Relaxed structures: Pnma SrIn2O4(100) on Cm ScAl3N4(010) [wurtzite (11-20)]

3 cells of SrIn2O4(100) on 2 of ScAl3N4(010), with [010] along [101]; the film is strained by +2.9% and −2.9% in the plane and +0.3% along its normal. The learned potential PET-MAD placed the film on the substrate, for up to three pairs of terminations. DFT then relaxed up to 6 Å on each side of the interface, with the rest of the substrate held and the rest of the film rigid, and the same atoms of each slab alone.

The interface (72 Al, 48 In, 96 N, 96 O, 24 Sc and 24 Sr atoms), relaxed in r2SCAN+rVV10:
360
Lattice="0.0003 10.1111 0 -11.1839 0 0 0 0 51.2" pbc="T T F"
Sc -8.468 4.989 6.525
Sc -2.876 4.989 6.525
N -6.631 9.406 6.606
N -1.039 9.406 6.606
N -6.542 4.471 6.809
N -0.95 4.471 6.809
N -8.326 1.934 6.891
N -2.735 1.934 6.891
N -8.405 6.927 6.886
N -2.813 6.927 6.886
Al -8.17 0.13 6.976
Al -2.578 0.13 6.976
Al -6.777 7.66 7.01
Al -1.185 7.66 7.01
Al -6.7 2.709 7.103
Al -1.108 2.709 7.103
N -9.457 4.414 8.22
N -3.865 4.414 8.22
Sc -11.158 10.06 8.201
Sc -5.566 10.06 8.201
Al -9.355 2.548 8.346
Al -3.763 2.548 8.346
Al -5.61 5.096 8.299
Al -0.018 5.096 8.299
Al -9.315 7.601 8.342
Al -3.723 7.601 8.342
N -9.179 9.515 8.339
N -3.587 9.515 8.339
N -11.178 2.033 8.397
N -5.586 2.033 8.397
N -11.182 7.06 8.354
N -5.59 7.06 8.354
Al -8.343 0.035 9.946
Al -2.751 0.035 9.946
N -6.408 4.523 9.943
N -0.816 4.523 9.943
Sc -8.412 5.04 9.878
Sc -2.819 5.04 9.878
N -6.603 9.48 9.878
N -1.011 9.48 9.878
N -8.364 2.008 9.95
N -2.772 2.008 9.95
Al -6.498 2.615 9.987
Al -0.906 2.615 9.987
N -8.4 7.117 9.965
N -2.808 7.117 9.965
Al -6.548 7.603 9.971
Al -0.956 7.603 9.971
N -11.182 2.079 11.532
N -5.59 2.079 11.532
Al -9.321 2.544 11.532
Al -3.729 2.544 11.532
N -9.426 4.414 11.532
N -3.834 4.414 11.532
Al -11.147 5.108 11.532
Al -5.555 5.108 11.532
N -11.145 7.068 11.532
N -5.553 7.068 11.532
Al -9.277 7.681 11.532
Al -3.685 7.681 11.532
N -9.186 9.583 11.532
N -3.594 9.583 11.532
Sc -11.182 10.11 11.532
Sc -5.59 10.11 11.532
Al -8.351 0.052 13.132
Al -2.759 0.052 13.132
N -8.349 2.012 13.132
N -2.757 2.012 13.132
Al -6.482 2.625 13.132
Al -0.89 2.625 13.132
N -6.39 4.527 13.132
N -0.798 4.527 13.132
Sc -8.386 5.054 13.132
Sc -2.795 5.054 13.132
N -8.385 7.134 13.132
N -2.793 7.134 13.132
Al -6.525 7.6 13.132
Al -0.933 7.6 13.132
N -6.63 9.47 13.132
N -1.038 9.47 13.132
N -11.182 2.079 14.733
N -5.59 2.079 14.733
Al -9.321 2.544 14.733
Al -3.729 2.544 14.733
N -9.426 4.414 14.733
N -3.834 4.414 14.733
Al -11.147 5.108 14.733
Al -5.555 5.108 14.733
N -11.145 7.068 14.733
N -5.553 7.068 14.733
Al -9.277 7.681 14.733
Al -3.685 7.681 14.733
N -9.186 9.583 14.733
N -3.594 9.583 14.733
Sc -11.182 10.11 14.733
Sc -5.59 10.11 14.733
Al -8.351 0.052 16.334
Al -2.759 0.052 16.334
N -8.349 2.012 16.334
N -2.757 2.012 16.334
Al -6.482 2.625 16.334
Al -0.89 2.625 16.334
N -6.39 4.527 16.334
N -0.798 4.527 16.334
Sc -8.386 5.054 16.334
Sc -2.795 5.054 16.334
N -8.385 7.134 16.334
N -2.793 7.134 16.334
Al -6.525 7.6 16.334
Al -0.933 7.6 16.334
N -6.63 9.47 16.334
N -1.038 9.47 16.334
N -11.182 2.079 17.934
N -5.59 2.079 17.934
Al -9.321 2.544 17.935
Al -3.729 2.544 17.935
N -9.426 4.414 17.935
N -3.834 4.414 17.935
Al -11.147 5.108 17.934
Al -5.555 5.108 17.934
N -11.145 7.068 17.934
N -5.553 7.068 17.934
Al -9.277 7.681 17.934
Al -3.685 7.681 17.934
N -9.186 9.583 17.934
N -3.594 9.583 17.934
Sc -11.182 10.11 17.935
Sc -5.59 10.11 17.935
Al -8.338 0.045 19.534
Al -2.761 0.05 19.539
N -8.348 2.013 19.501
N -2.762 2.017 19.505
Al -6.486 2.617 19.498
Al -0.9 2.617 19.504
N -0.807 4.528 19.541
N -8.373 7.109 19.489
N -2.777 7.099 19.499
Al -6.518 7.6 19.538
Al -0.93 7.606 19.522
N -6.399 4.533 19.551
Sc -8.402 5.036 19.57
Sc -2.807 5.022 19.578
N -6.603 9.476 19.585
N -1.023 9.483 19.574
N -5.599 2.014 21.021
Al -9.345 2.522 21.041
Al -9.275 7.674 21.045
N -0.004 2.051 21.062
Al -3.768 2.519 21.068
N -11.142 7.08 21.11
N -5.538 7.064 21.136
Al -3.673 7.638 21.057
N -3.602 9.534 21.129
N -9.2 9.579 21.12
N -9.44 4.393 21.224
N -3.829 4.403 21.237
Al -11.175 5.118 21.155
Al -5.563 5.099 21.177
Sc -0.024 10.084 21.236
Sc -5.611 10.05 21.271
N -8.346 1.975 22.64
N -2.75 1.965 22.573
Al -6.476 2.547 22.618
Al -0.953 2.609 22.624
N -8.352 7.064 22.553
N -6.407 4.416 22.746
N -0.886 4.524 22.746
N -2.725 7.032 22.656
Al -0.9 7.589 22.735
Al -8.396 0.023 22.762
Sc -8.355 5.043 22.819
Al -6.528 7.507 22.808
Al -2.796 10.107 22.75
Sc -2.895 4.975 22.931
N -6.679 9.392 22.927
N -1.064 9.456 22.909
Al -9.553 2.683 23.848
Al -3.953 7.631 23.881
N -5.464 1.887 23.965
Al -9.251 7.72 24.038
N -0.006 2.115 24.108
Al -3.742 2.337 24.108
N -5.403 6.649 24.149
N -10.982 6.942 24.156
N -3.827 9.381 24.224
Al -11.161 5.031 24.349
N -9.387 9.563 24.251
N -9.376 4.383 24.525
Al -5.667 4.82 24.469
Sc -5.806 0.08 24.599
Sc -0.11 0.185 24.55
N -3.83 4.166 24.796
O -2.725 1.431 25.275
O -7.987 7.436 25.299
O -6.768 4.326 25.901
O -0.859 5.11 25.96
O -7.127 0.765 26.109
In -0.436 7.396 26.175
In -2.999 9.541 26.208
In -3.131 5.541 26.271
In -8.514 5.715 26.329
O -0.839 9.527 26.309
In -8.655 9.262 26.374
In -8.352 2.519 26.524
O -2.469 7.44 26.682
In -3.034 2.608 26.817
O -9.697 0.927 27.099
O -9.826 7.453 27.139
O -9.492 4.114 27.328
O -4.77 9.259 27.438
O -4.695 5.905 27.662
O -4.818 2.511 27.769
In -0.296 4.294 27.948
In -0.384 0.661 28.039
In -6.066 0.79 28.016
O -2.471 0.875 28.029
In -6.024 4.245 27.989
O -2.422 4.194 27.991
In -6.008 7.558 28.057
O -7.439 5.943 28.253
O -7.498 9.125 28.265
O -7.422 2.519 28.429
O -11.13 2.501 29.207
O -10.959 5.696 29.383
O -10.882 9.404 29.419
Sr -9.249 7.532 29.505
Sr -8.909 0.803 29.681
Sr -8.885 4.209 29.72
Sr -3.304 5.856 29.744
Sr -3.334 9.284 29.697
Sr -3.347 2.504 29.861
O -5.414 0.778 30.111
O -5.412 4.212 30.13
O -5.319 7.579 30.107
O -1.939 7.575 30.91
O -1.933 0.814 30.976
O -1.933 4.185 30.984
O -8.121 2.508 31.369
In -6.018 2.496 31.444
In -0.468 2.5 31.371
O -8.121 5.878 31.369
In -6.018 5.867 31.444
In -0.468 5.87 31.371
O -8.12 9.249 31.369
In -6.018 9.237 31.444
In -0.468 9.241 31.371
O -10.427 0.816 31.944
O -10.427 4.186 31.944
O -10.426 7.556 31.944
O -4.093 2.513 32.363
O -4.093 5.883 32.363
O -4.093 9.254 32.363
In -8.502 0.834 32.864
O -6.4 0.819 32.938
In -2.869 0.829 32.937
In -8.502 4.204 32.864
O -6.4 4.189 32.938
In -2.869 4.2 32.937
In -8.502 7.575 32.864
O -6.4 7.559 32.938
In -2.869 7.57 32.937
O -1.43 2.509 33.348
O -1.43 5.88 33.348
O -1.43 9.25 33.348
O -9.111 2.521 34.206
O -9.111 5.891 34.206
O -9.11 9.262 34.206
Sr -11.169 0.825 34.583
Sr -11.169 4.195 34.583
Sr -11.168 7.566 34.583
Sr -5.576 2.51 34.654
Sr -5.576 5.88 34.654
Sr -5.576 9.251 34.654
O -3.518 0.834 35.03
O -3.518 4.205 35.03
O -3.518 7.575 35.03
O -7.022 0.823 35.888
O -7.022 4.194 35.888
O -7.022 7.564 35.888
In -8.461 2.513 36.3
O -0.807 2.505 36.297
In -8.461 5.884 36.3
O -0.807 5.876 36.297
O -0.807 9.246 36.297
In -8.461 9.254 36.3
In -2.91 2.515 36.373
In -2.91 5.886 36.373
In -2.91 9.256 36.373
O -9.686 0.827 36.872
O -9.686 4.198 36.872
O -9.686 7.568 36.872
O -4.835 2.5 37.292
O -4.835 5.87 37.292
O -4.835 9.241 37.292
In -0.427 0.808 37.792
In -0.427 4.179 37.792
In -0.426 7.549 37.792
In -6.06 0.814 37.865
O -2.529 0.823 37.867
In -6.06 4.185 37.865
O -2.529 4.193 37.867
In -6.06 7.555 37.865
O -2.528 7.564 37.867
O -7.499 2.505 38.276
O -7.499 5.875 38.276
O -7.499 9.246 38.276
O -11.001 2.492 39.134
O -11.001 5.862 39.134
O -11.001 9.233 39.134
Sr -8.943 0.821 39.511
Sr -8.943 4.191 39.511
Sr -8.943 7.562 39.511
Sr -3.352 2.506 39.583
Sr -3.352 5.876 39.583
Sr -3.352 9.247 39.583
O -5.439 0.815 39.955
O -5.439 4.186 39.955
O -5.439 7.556 39.955
O -1.892 0.816 40.826
O -1.891 4.187 40.826
O -1.891 7.557 40.826
O -8.098 2.502 41.233
In -0.456 2.501 41.199
O -8.098 5.873 41.233
In -0.456 5.871 41.199
O -8.098 9.243 41.233
In -0.456 9.242 41.199
In -6.018 2.5 41.315
In -6.018 5.87 41.315
In -6.018 9.241 41.315
O -10.415 0.815 41.742
O -10.415 4.186 41.742
O -10.415 7.556 41.742
O -4.062 2.503 42.087
O -4.062 5.873 42.087
O -4.062 9.243 42.087
In -8.495 0.816 42.74
In -8.495 4.187 42.74
In -8.495 7.557 42.74
In -2.865 0.818 42.779
In -2.865 4.189 42.779
In -2.865 7.559 42.779
O -6.397 0.816 42.905
O -6.397 4.186 42.905
O -6.396 7.557 42.905
O -1.343 2.501 43.206
O -1.343 5.871 43.206
O -1.342 9.241 43.206
O -9.291 2.501 43.984
O -9.291 5.871 43.984
O -9.291 9.242 43.984
Sr -11.116 0.815 44.241
Sr -11.116 4.186 44.241
Sr -11.116 7.556 44.241
Sr -5.193 2.505 44.471
Sr -5.193 5.875 44.471
Sr -5.193 9.245 44.471
O -3.65 0.818 44.68
O -3.65 4.188 44.68
O -3.65 7.559 44.68

The strained slab of Pnma SrIn2O4(100) alone (48 In, 96 O and 24 Sr atoms), relaxed in r2SCAN+rVV10:
168
Lattice="0.0003 10.1111 0 -11.1839 0 0 0 0 32" pbc="T T F"
O -7.107 0.817 6.717
O -7.106 4.188 6.716
O -7.107 7.558 6.717
O -0.935 2.502 7.035
O -0.935 5.873 7.035
O -0.935 9.243 7.035
In -8.326 2.503 7.167
In -8.326 5.873 7.167
In -8.326 9.243 7.167
In -2.887 2.502 7.434
In -2.887 5.873 7.434
In -2.887 9.243 7.434
O -9.571 0.818 7.733
O -9.571 4.188 7.733
O -9.571 7.558 7.733
O -4.773 2.503 8.086
O -4.773 5.873 8.086
O -4.773 9.243 8.086
In -0.352 0.817 8.373
In -0.352 4.187 8.374
In -0.352 7.558 8.373
In -6.041 0.817 8.599
In -6.041 4.188 8.599
In -6.041 7.558 8.599
O -2.517 0.818 8.722
O -2.517 4.188 8.722
O -2.517 7.558 8.722
O -7.395 2.502 9.137
O -7.394 5.873 9.136
O -7.394 9.243 9.136
O -11.025 2.502 9.857
O -11.025 5.873 9.857
O -11.025 9.243 9.857
Sr -8.965 0.818 10.283
Sr -8.965 4.188 10.283
Sr -8.965 7.558 10.283
Sr -3.348 2.505 10.478
Sr -3.348 5.876 10.478
Sr -3.348 9.246 10.478
O -5.35 0.815 10.724
O -5.35 4.186 10.724
O -5.35 7.556 10.724
O -1.905 0.819 11.613
O -1.905 4.189 11.613
O -1.905 7.56 11.613
O -8.116 2.507 11.985
In -0.464 2.499 11.987
O -8.116 5.877 11.985
In -0.464 5.869 11.987
O -8.116 9.247 11.985
In -0.464 9.239 11.987
In -6.013 2.495 12.06
In -6.013 5.866 12.06
In -6.013 9.236 12.06
O -10.422 0.814 12.56
O -10.422 4.185 12.56
O -10.422 7.555 12.56
O -4.089 2.512 12.978
O -4.089 5.882 12.978
O -4.089 9.253 12.978
In -8.497 0.833 13.479
In -8.497 4.203 13.479
In -8.497 7.573 13.479
O -6.396 0.817 13.554
In -2.864 0.828 13.553
O -6.396 4.188 13.554
In -2.864 4.198 13.553
O -6.395 7.558 13.554
In -2.864 7.569 13.553
O -1.426 2.508 13.964
O -1.425 5.878 13.964
O -1.425 9.249 13.964
O -9.106 2.52 14.822
O -9.106 5.89 14.822
O -9.106 9.261 14.822
Sr -11.164 0.824 15.199
Sr -11.164 4.194 15.199
Sr -11.164 7.564 15.199
Sr -5.572 2.509 15.269
Sr -5.572 5.879 15.269
Sr -5.572 9.249 15.269
O -3.514 0.833 15.646
O -3.514 4.204 15.646
O -3.514 7.574 15.646
O -7.017 0.822 16.503
O -7.017 4.193 16.503
O -7.017 7.563 16.503
In -8.457 2.512 16.915
O -0.803 2.504 16.913
In -8.457 5.883 16.915
O -0.803 5.875 16.913
O -0.803 9.245 16.913
In -8.457 9.253 16.915
In -2.905 2.514 16.989
In -2.905 5.884 16.989
In -2.905 9.255 16.989
O -9.681 0.826 17.488
O -9.681 4.197 17.488
O -9.681 7.567 17.488
O -4.83 2.499 17.907
O -4.83 5.869 17.907
O -4.83 9.24 17.907
In -0.422 0.807 18.407
In -0.422 4.178 18.407
In -0.422 7.548 18.407
In -6.056 0.813 18.48
O -2.524 0.822 18.483
In -6.056 4.183 18.48
O -2.524 4.192 18.483
In -6.055 7.554 18.48
O -2.524 7.562 18.483
O -7.494 2.504 18.892
O -7.494 5.874 18.892
O -7.494 9.244 18.892
O -10.996 2.491 19.749
O -10.996 5.861 19.749
O -10.996 9.232 19.749
Sr -8.939 0.82 20.127
Sr -8.938 4.19 20.127
Sr -8.938 7.56 20.127
Sr -3.348 2.505 20.198
Sr -3.347 5.875 20.198
Sr -3.347 9.245 20.198
O -5.435 0.814 20.571
O -5.434 4.184 20.571
O -5.434 7.555 20.571
O -1.887 0.815 21.442
O -1.887 4.185 21.442
O -1.887 7.556 21.442
O -8.094 2.501 21.849
In -0.451 2.5 21.815
O -8.094 5.872 21.849
In -0.451 5.87 21.815
O -8.094 9.242 21.849
In -0.451 9.241 21.815
In -6.014 2.499 21.931
In -6.014 5.869 21.931
In -6.014 9.239 21.931
O -10.41 0.814 22.357
O -10.41 4.184 22.357
O -10.41 7.555 22.357
O -4.058 2.502 22.703
O -4.058 5.872 22.703
O -4.058 9.242 22.703
In -8.49 0.815 23.356
In -2.86 0.817 23.394
In -8.49 4.186 23.356
In -2.86 4.188 23.394
In -8.49 7.556 23.356
In -2.86 7.558 23.394
O -6.392 0.815 23.52
O -6.392 4.185 23.52
O -6.392 7.556 23.52
O -1.338 2.499 23.822
O -1.338 5.87 23.822
O -1.338 9.24 23.822
O -9.286 2.5 24.599
O -9.286 5.87 24.599
O -9.286 9.241 24.599
Sr -11.111 0.814 24.857
Sr -11.111 4.184 24.857
Sr -11.111 7.555 24.857
Sr -5.188 2.503 25.087
Sr -5.188 5.874 25.087
Sr -5.188 9.244 25.087
O -3.646 0.817 25.296
O -3.646 4.187 25.296
O -3.646 7.557 25.296

The interface (72 Al, 48 In, 96 N, 96 O, 24 Sc and 24 Sr atoms), relaxed in r2SCAN+rVV10:
360
Lattice="0.0003 10.1111 0 -11.1839 0 0 0 0 51.84" pbc="T T F"
Sc -8.468 4.989 6.755
Sc -2.876 4.989 6.755
N -6.631 9.406 6.836
N -1.039 9.406 6.836
N -6.542 4.471 7.039
N -0.95 4.471 7.039
N -8.326 1.934 7.121
N -2.735 1.934 7.121
N -8.405 6.927 7.116
N -2.813 6.927 7.116
Al -8.17 0.13 7.205
Al -2.578 0.13 7.205
Al -6.777 7.66 7.24
Al -1.185 7.66 7.24
Al -6.7 2.709 7.332
Al -1.108 2.709 7.332
N -9.457 4.414 8.45
N -3.865 4.414 8.45
Sc -11.158 10.06 8.431
Sc -5.566 10.06 8.431
Al -5.61 5.096 8.528
Al -0.018 5.096 8.528
N -11.178 2.033 8.627
N -5.586 2.033 8.627
Al -9.355 2.548 8.576
Al -3.763 2.548 8.576
N -11.182 7.06 8.584
N -5.59 7.06 8.584
Al -9.315 7.601 8.572
Al -3.723 7.601 8.572
N -9.179 9.515 8.569
N -3.587 9.515 8.569
Sc -8.412 5.04 10.107
Sc -2.819 5.04 10.107
N -6.603 9.48 10.108
N -1.011 9.48 10.108
Al -8.343 0.035 10.176
Al -2.751 0.035 10.176
N -8.364 2.008 10.18
N -2.772 2.008 10.18
Al -6.498 2.615 10.217
Al -0.906 2.615 10.217
N -6.408 4.523 10.173
N -0.816 4.523 10.173
N -8.4 7.117 10.195
N -2.808 7.117 10.195
Al -6.548 7.603 10.201
Al -0.956 7.603 10.201
N -11.182 2.079 11.761
N -5.59 2.079 11.761
Al -9.321 2.544 11.761
Al -3.729 2.544 11.761
N -9.426 4.414 11.761
N -3.834 4.414 11.761
Al -11.147 5.108 11.761
Al -5.555 5.108 11.761
N -11.145 7.068 11.761
N -5.553 7.068 11.761
Al -9.277 7.681 11.761
Al -3.685 7.681 11.761
N -9.186 9.583 11.761
N -3.594 9.583 11.761
Sc -11.182 10.11 11.761
Sc -5.59 10.11 11.761
Al -8.351 0.052 13.362
Al -2.759 0.052 13.362
N -8.349 2.012 13.362
N -2.757 2.012 13.362
Al -6.482 2.625 13.362
Al -0.89 2.625 13.362
N -6.39 4.527 13.362
N -0.798 4.527 13.362
Sc -8.386 5.054 13.362
Sc -2.795 5.054 13.362
N -8.385 7.134 13.362
N -2.793 7.134 13.362
Al -6.525 7.6 13.362
Al -0.933 7.6 13.362
N -6.63 9.47 13.362
N -1.038 9.47 13.362
N -11.182 2.079 14.963
N -5.59 2.079 14.963
Al -9.321 2.544 14.963
Al -3.729 2.544 14.963
N -9.426 4.414 14.963
N -3.834 4.414 14.963
Al -11.147 5.108 14.963
Al -5.555 5.108 14.963
N -11.145 7.068 14.963
N -5.553 7.068 14.963
Al -9.277 7.681 14.963
Al -3.685 7.681 14.963
N -9.186 9.583 14.963
N -3.594 9.583 14.963
Sc -11.182 10.11 14.963
Sc -5.59 10.11 14.963
Al -8.351 0.052 16.564
Al -2.759 0.052 16.564
N -8.349 2.012 16.564
N -2.757 2.012 16.564
Al -6.482 2.625 16.564
Al -0.89 2.625 16.564
N -6.39 4.527 16.564
N -0.798 4.527 16.564
Sc -8.386 5.054 16.564
Sc -2.795 5.054 16.564
N -8.385 7.134 16.564
N -2.793 7.134 16.564
Al -6.525 7.6 16.564
Al -0.933 7.6 16.564
N -6.63 9.47 16.564
N -1.038 9.47 16.564
N -11.182 2.079 18.164
N -5.59 2.079 18.164
Al -9.321 2.544 18.164
Al -3.729 2.544 18.164
N -9.426 4.414 18.164
N -3.834 4.414 18.164
Al -11.147 5.108 18.164
Al -5.555 5.108 18.164
N -11.145 7.068 18.164
N -5.553 7.068 18.164
Al -9.277 7.681 18.164
Al -3.685 7.681 18.164
N -9.186 9.583 18.164
N -3.594 9.583 18.164
Sc -11.182 10.11 18.164
Sc -5.59 10.11 18.164
N -8.358 2.01 19.739
N -2.757 2.006 19.73
Al -6.495 2.618 19.722
Al -0.898 2.61 19.739
N -8.367 7.11 19.72
N -2.782 7.111 19.721
Al -0.934 7.615 19.744
Al -8.33 0.039 19.777
Al -2.765 0.042 19.783
N -6.398 4.527 19.773
N -0.809 4.52 19.761
Sc -8.386 5.034 19.793
Sc -2.809 5.032 19.799
Al -6.515 7.619 19.757
N -6.588 9.496 19.834
N -1.019 9.49 19.81
N -5.621 2.055 21.249
N -0.006 2.058 21.305
Al -9.346 2.527 21.285
Al -3.773 2.51 21.264
N -5.57 7.049 21.319
N -11.143 7.061 21.313
Al -9.273 7.653 21.262
Al -3.719 7.664 21.254
N -9.407 4.405 21.448
N -3.823 4.386 21.442
Al -11.148 5.094 21.351
Al -5.564 5.083 21.413
N -9.175 9.55 21.375
N -3.621 9.56 21.382
Sc -0.002 10.089 21.479
Sc -5.62 10.107 21.574
N -2.765 1.947 22.839
N -2.787 7.097 22.824
N -8.402 1.971 22.911
Al -6.518 2.538 22.877
Al -0.971 2.544 22.89
N -8.386 7.041 22.878
Al -0.986 7.599 22.903
Al -8.352 0.008 23.033
Al -2.797 0.007 23.041
N -6.375 4.417 23.026
N -0.82 4.456 22.958
Al -6.541 7.558 22.976
Sc -8.325 4.975 23.095
Sc -2.815 5.05 23.084
N -1.056 9.441 23.098
N -6.65 9.396 23.212
Al -3.999 2.621 24.041
Al -9.593 7.804 24.02
Al -3.973 7.792 24.049
N -5.487 1.733 24.108
Al -9.688 2.601 24.108
Al -10.984 5.157 24.343
N -5.438 6.825 24.272
N -11.136 6.951 24.336
N -0.092 1.864 24.363
N -9.357 9.509 24.511
N -9.421 4.299 24.748
N -3.731 4.257 24.736
Al -5.462 5.043 24.683
N -3.6 9.46 24.658
Sc -0.138 10.048 24.881
Sc -5.684 10.06 25.099
O -6.271 4.837 26.272
O -6.46 8.547 26.485
O -6.523 1.248 26.574
Sr -7.876 6.599 26.64
Sr -7.946 3.189 26.733
Sr -2.638 1.548 26.833
Sr -2.62 4.864 26.913
Sr -2.63 8.268 26.907
Sr -8.382 9.916 26.862
O -0.621 9.929 26.965
O -0.815 3.212 27.301
O -0.802 6.529 27.301
O -4.105 6.574 27.934
O -4.106 3.167 27.98
O -4.085 9.962 27.96
O -9.08 4.881 28.312
O -9.113 8.153 28.326
In -5.617 1.47 28.435
O -9.127 1.572 28.358
In -5.517 4.87 28.366
In -5.606 8.3 28.384
In -0.031 1.572 28.474
In -0.019 4.87 28.481
In -0.017 8.16 28.48
O -6.765 6.54 28.935
O -6.764 3.224 29.015
O -6.799 9.921 29.197
O -1.947 1.476 29.396
O -1.938 8.277 29.42
O -1.942 4.876 29.508
In -8.704 6.529 29.838
In -8.717 3.215 29.875
O -10.814 9.919 29.901
O -10.803 3.201 29.999
In -3.161 3.186 29.976
O -10.794 6.546 29.998
In -3.164 6.566 29.967
In -8.737 9.929 29.977
In -3.181 9.935 29.985
O -4.606 8.24 30.338
O -4.603 1.508 30.373
O -4.616 4.887 30.35
O -8.133 1.525 31.24
O -8.098 4.88 31.222
O -8.132 8.214 31.232
Sr -6.055 3.196 31.609
Sr -6.059 6.559 31.601
Sr -6.047 9.927 31.632
Sr -0.459 1.506 31.68
Sr -0.463 4.875 31.687
Sr -0.458 8.234 31.681
O -2.521 3.197 32.056
O -2.521 6.567 32.056
O -2.521 9.938 32.056
O -10.202 3.186 32.914
O -10.201 6.556 32.914
O -10.201 9.927 32.914
In -8.762 1.506 33.326
O -5.232 1.497 33.323
In -8.762 4.876 33.326
O -5.232 4.868 33.323
In -8.762 8.246 33.326
O -5.232 8.238 33.323
In -3.13 1.507 33.4
In -3.13 4.878 33.4
In -3.129 8.248 33.4
O -7.537 3.19 33.898
O -7.537 6.56 33.898
O -7.537 9.931 33.898
O -1.204 1.492 34.318
O -1.204 4.862 34.318
O -1.204 8.233 34.318
In -5.613 3.171 34.818
In -5.613 6.541 34.818
In -5.613 9.912 34.818
In -11.163 3.177 34.891
O -3.511 3.185 34.894
In -11.163 6.547 34.891
O -3.511 6.556 34.894
In -11.163 9.918 34.891
O -3.511 9.926 34.894
O -9.725 1.497 35.303
O -9.724 4.867 35.303
O -9.724 8.238 35.303
O -6.223 1.484 36.16
O -6.223 4.854 36.16
O -6.222 8.225 36.16
Sr -8.28 3.183 36.537
Sr -8.28 6.554 36.537
Sr -8.28 9.924 36.537
Sr -2.687 1.498 36.609
Sr -2.687 4.868 36.609
Sr -2.687 8.239 36.609
O -0.63 3.17 36.985
O -0.629 6.541 36.985
O -0.629 9.911 36.985
O -4.133 3.182 37.843
O -4.133 6.553 37.843
O -4.133 9.923 37.843
O -9.103 1.5 38.252
In -5.571 1.492 38.255
In -0.021 1.488 38.327
O -9.103 4.87 38.252
In -5.571 4.862 38.255
In -0.021 4.859 38.327
O -9.103 8.241 38.252
In -5.571 8.233 38.255
In -0.021 8.229 38.327
O -6.797 3.178 38.828
O -6.797 6.549 38.828
O -6.797 9.919 38.828
O -1.946 1.505 39.246
O -1.946 4.876 39.246
O -1.946 8.246 39.246
In -8.722 3.196 39.747
In -8.721 6.567 39.747
In -8.721 9.937 39.747
O -10.823 3.181 39.822
In -3.171 3.192 39.82
O -10.823 6.552 39.822
In -3.171 6.562 39.82
O -10.823 9.922 39.822
In -3.171 9.932 39.82
O -4.615 1.5 40.19
O -4.615 4.87 40.19
O -4.615 8.24 40.19
O -8.065 1.505 41.079
O -8.065 4.875 41.079
O -8.065 8.246 41.079
Sr -6.057 3.184 41.333
Sr -6.057 6.554 41.333
Sr -6.057 9.925 41.333
Sr -0.484 1.504 41.523
Sr -0.484 4.874 41.523
Sr -0.484 8.245 41.523
O -2.553 3.187 41.942
O -2.553 6.557 41.942
O -2.553 9.928 41.942
O -10.1 3.19 42.672
O -10.1 6.56 42.672
O -10.1 9.93 42.672
O -5.224 1.5 43.086
O -5.224 4.871 43.086
O -5.224 8.241 43.086
In -8.751 1.504 43.21
In -8.75 4.875 43.21
In -8.75 8.245 43.21
In -3.06 1.5 43.431
In -3.06 4.87 43.431
In -3.06 8.241 43.431
O -7.477 3.19 43.715
O -7.477 6.56 43.715
O -7.477 9.931 43.715
O -1.091 1.505 44.065
O -1.091 4.875 44.065
O -1.091 8.246 44.065
In -5.595 3.183 44.388
In -5.595 6.554 44.388
In -5.595 9.924 44.388
In -11.033 3.191 44.643
In -11.033 6.561 44.643
In -11.033 9.931 44.643
O -3.639 3.186 44.773
O -3.639 6.557 44.773
O -3.639 9.927 44.773
O -9.815 1.504 45.102
O -9.815 4.874 45.102
O -9.815 8.245 45.102
